Relaxed point defects in Zr5Sn3 (P63/mcm)

Each is one defect in a periodic cell, named by the atoms that it adds and removes. Nearby atoms may have rearranged, and its site needn't be the most stable one. Unless it was free, the lattice is the bulk crystal's, which may come from another functional.

One Zr vacancy (Sn18Zr29), relaxed in LDA:
47
Lattice="8.3765 0 -5.6781 -4.1882 7.2542 -5.6781 4.1882 7.2542 5.6781" pbc="T T T"
Zr 5.188 5.503 -7.127
Zr 2.141 7.247 -7.094
Sn -0.894 7.257 -7.099
Zr 5.255 9.046 -7.116
Sn 6.728 11.689 -7.106
Sn 6.763 2.893 -7.029
Zr 0 4.836 -5.675
Zr 0.002 9.671 -5.678
Sn 1.618 2.837 -4.25
Sn 5.887 4.411 -4.328
Sn 0.922 7.237 -4.25
Sn 9.253 7.205 -4.328
Zr 3.171 9.031 -4.263
Sn 5.838 10.106 -4.258
Sn 1.645 11.654 -4.258
Zr 7.346 12.739 -4.263
Zr 7.359 1.741 -4.23
Zr 3.17 5.434 -4.24
Zr -2.103 7.282 -4.24
Zr 6.205 7.264 -4.23
Zr 8.376 4.836 -2.93
Zr 4.188 2.448 -2.839
Zr -0.025 9.658 -2.839
Zr 8.402 9.658 -2.839
Zr 4.188 12.09 -2.839
Zr 0 4.836 -2.748
Zr 1.017 1.741 -1.449
Sn 6.759 2.837 -1.428
Sn 2.49 4.411 -1.35
Zr 5.207 5.434 -1.438
Sn -0.876 7.205 -1.35
Sn 7.454 7.237 -1.428
Zr 2.172 7.264 -1.449
Zr 10.479 7.282 -1.438
Zr 5.206 9.031 -1.416
Sn 2.539 10.106 -1.421
Sn 6.731 11.654 -1.421
Zr 1.03 12.739 -1.416
Zr 8.376 4.836 -0.004
Zr 0 9.675 0
Zr 8.374 9.671 0
Sn 1.613 2.893 1.35
Zr 3.189 5.503 1.449
Zr 6.236 7.247 1.416
Sn 9.27 7.257 1.421
Zr 3.121 9.046 1.438
Sn 1.648 11.689 1.428

One Sn vacancy (Sn17Zr30), relaxed in LDA:
47
Lattice="8.3765 0 -5.6781 -4.1882 7.2542 -5.6781 4.1882 7.2542 5.6781" pbc="T T T"
Sn 6.742 2.866 -7.134
Zr 5.211 5.475 -7.106
Sn -0.929 7.254 -7.078
Zr 2.159 7.254 -7.132
Zr 5.211 9.033 -7.106
Sn 6.742 11.642 -7.134
Zr 4.192 2.419 -5.678
Zr 4.192 12.089 -5.678
Zr 0.04 4.953 -5.647
Zr 0.04 9.556 -5.647
Zr 7.34 1.816 -4.27
Sn 1.643 2.872 -4.255
Sn 5.782 4.435 -4.258
Zr -2.299 7.254 -4.255
Zr 6.285 7.254 -4.276
Sn 5.782 10.074 -4.258
Sn 1.643 11.636 -4.255
Zr 7.34 12.692 -4.27
Zr 3.09 5.579 -4.243
Sn 9.292 7.254 -4.241
Zr 3.09 8.929 -4.243
Zr 0.048 4.949 -2.86
Zr 0.048 9.559 -2.86
Zr 4.192 2.411 -2.815
Zr 8.363 4.827 -2.85
Zr 8.363 9.681 -2.85
Zr 4.192 12.098 -2.815
Zr 1.027 1.805 -1.428
Sn 6.74 2.835 -1.407
Sn 2.577 4.405 -1.391
Zr 5.24 5.467 -1.406
Sn -0.917 7.254 -1.439
Zr 2.163 7.254 -1.376
Sn 7.484 7.254 -1.424
Zr 10.538 7.254 -1.415
Zr 5.24 9.041 -1.406
Sn 2.577 10.104 -1.391
Sn 6.74 11.674 -1.407
Zr 1.027 12.704 -1.428
Zr -0.005 4.843 -0.019
Zr -0.005 9.666 -0.019
Sn 1.662 2.855 1.413
Zr 3.163 5.465 1.416
Zr 6.252 7.254 1.427
Sn 9.29 7.254 1.409
Zr 3.163 9.044 1.416
Sn 1.662 11.654 1.413
